Relaxed structures from a DFT study of gaseous WCl5(SMe2); name: pentachloro(dimethyl sulfide)tungsten

They can include metastable forms and fragments. An ion may have rearranged or come apart. Learned potentials proposed many of the starting structures.

The neutral form of WCl5(SMe2) (2 C, 5 Cl, 6 H, 1 S and 1 W atoms, doublet), relaxed in ωB97X-D3(BJ):
15
pbc="F F F"
W -1.745 -0.003 -0.731
Cl -0.924 -1.216 -2.531
Cl -2.46 1.163 1.144
Cl -3.552 0.662 -1.913
Cl -2.555 -1.919 0.172
Cl -0.405 1.763 -1.309
C 1.741 -0.746 -0.526
S 0.348 -0.725 0.6
C 0.816 0.633 1.67
H 1.824 0.215 -1.05
H 1.563 -1.549 -1.251
H 2.649 -0.957 0.055
H 0.912 1.56 1.091
H 0.024 0.746 2.42
H 1.764 0.374 2.159

The cation of WCl5(SMe2) (2 C, 5 Cl, 6 H, 1 S and 1 W atoms, charge +1, singlet), relaxed in ωB97X-D3(BJ):
15
pbc="F F F"
W 0.651 -1.793 0.426
Cl 0.723 -1.242 -1.765
Cl 2.6 -0.72 0.749
Cl 0.377 -1.844 2.649
Cl 1.481 -3.811 0.14
Cl -1.518 -2.337 0.203
C 0.799 1.781 -0.1
S -0.328 0.623 0.676
C -1.742 0.783 -0.415
H 1.081 1.443 -1.107
H 0.281 2.748 -0.149
H 1.684 1.881 0.539
H -1.504 0.427 -1.426
H -2.574 0.213 0.014
H -2.012 1.848 -0.435

The anion of WCl5(SMe2) (2 C, 5 Cl, 6 H, 1 S and 1 W atoms, charge -1, triplet), relaxed in ωB97X-D3(BJ):
15
pbc="F F F"
W 1.798 0.325 0.121
Cl 2.719 -1.413 1.407
Cl 2.066 -0.979 -1.834
Cl 1.353 1.547 2.097
Cl 3.876 1.393 -0.195
Cl 0.631 1.968 -1.143
C -1.583 0.414 1.084
S -0.445 -0.823 0.457
C -1.161 -1.06 -1.171
H -1.262 0.664 2.101
H -1.527 1.315 0.458
H -2.598 -0.007 1.093
H -1.113 -0.119 -1.735
H -0.557 -1.817 -1.684
H -2.198 -1.408 -1.057

The neutral form of WCl4(SMe2) (2 C, 4 Cl, 6 H, 1 S and 1 W atoms, triplet), relaxed in ωB97X-D3(BJ):
14
pbc="F F F"
W -0.062 -0.884 -1.754
Cl 2.121 -0.426 -2.178
Cl -0.559 -2.311 -0.058
Cl -0.3 -2.458 -3.42
Cl -1.697 0.5 -2.508
C 1.391 0.287 1.207
S 0.23 0.924 -0.002
C -1.277 0.956 0.967
H 2.352 0.16 0.693
H 1.044 -0.68 1.594
H 1.5 1.018 2.02
H -1.165 1.683 1.783
H -2.083 1.276 0.295
H -1.496 -0.045 1.363

The cation of WCl4(SMe2) (2 C, 4 Cl, 6 H, 1 S and 1 W atoms, charge +1, doublet), relaxed in ωB97X-D3(BJ):
14
pbc="F F F"
W -0.845 -0.266 1.772
Cl 1.092 -0.487 2.814
Cl -1.451 1.636 0.818
Cl -1.739 -2.206 1.203
Cl -2.087 0.064 3.595
C -0.522 -0.515 -1.727
S 0.557 -0.64 -0.302
C 1.629 0.781 -0.506
H -1.019 0.463 -1.752
H 0.087 -0.663 -2.63
H -1.263 -1.322 -1.654
H 1.038 1.704 -0.583
H 2.295 0.822 0.365
H 2.228 0.628 -1.414

The anion of WCl4(SMe2) (2 C, 4 Cl, 6 H, 1 S and 1 W atoms, charge -1, quartet), relaxed in ωB97X-D3(BJ):
14
pbc="F F F"
W -0.047 -0.865 -1.788
Cl 2.357 -1.082 -1.704
Cl -0.568 -2.281 0.028
Cl -0.1 -1.861 -3.92
Cl -2.251 0.062 -2.131
C 1.393 0.346 1.169
S 0.241 0.94 -0.071
C -1.252 1.009 0.923
H 2.359 0.215 0.668
H 1.05 -0.628 1.544
H 1.469 1.086 1.98
H -1.112 1.732 1.739
H -2.063 1.323 0.256
H -1.475 0.004 1.308
